Relaxed surfaces of Nb5S8 (P312)

Miller indices refer to the conventional cell with roughly a = 5.8 Å, c = 25.4 Å. A slab's termination, or an adsorbate's site, needn't be the most stable one. Unless it was free, the lattice is the bulk crystal's, which may come from another functional.

A (0001) slab with OH added as an adsorbate (HNb15OS24, net moment 1.2 μB), relaxed in RPBE with the first 30 atoms held:
41
Lattice="5.78 0 0 -2.89 5.0056 0 0 0 36.8246" pbc="T T F"
S 1.923 0.007 5.908
S 4.813 1.662 5.908
S 1.934 3.337 5.908
Nb 0 0 7.484
Nb 2.89 1.669 7.485
Nb 0 3.337 7.465
S -0.959 1.676 9.084
S 1.918 3.337 9.084
S -0.96 4.998 9.084
Nb 0 3.337 10.677
S 3.846 0.003 12.337
S 0.97 1.673 12.337
S 3.854 3.329 12.337
Nb 0 0 13.911
Nb 2.89 1.669 13.933
Nb 0 3.337 13.949
S 3.857 0.005 15.522
S 0.966 1.663 15.522
S 3.847 3.337 15.522
Nb 0 0 17.162
S 1.923 0.005 18.803
S 4.814 1.663 18.803
S 1.933 3.337 18.803
Nb 0 0 20.413
Nb 2.89 1.669 20.392
Nb 0 3.337 20.376
S 1.934 0.003 21.987
S 4.81 1.673 21.987
S 1.926 3.329 21.987
Nb 0 3.337 23.648
S 0.949 1.636 25.224
S 3.833 3.314 25.225
S 0.947 4.976 25.28
Nb 2.851 1.683 26.831
Nb -0.04 3.262 26.848
Nb -2.861 4.978 26.84
S 0.945 4.982 28.306
S 0.954 1.635 28.439
S 3.833 3.31 28.442
O 0.948 4.938 29.984
H 0.105 4.505 30.234
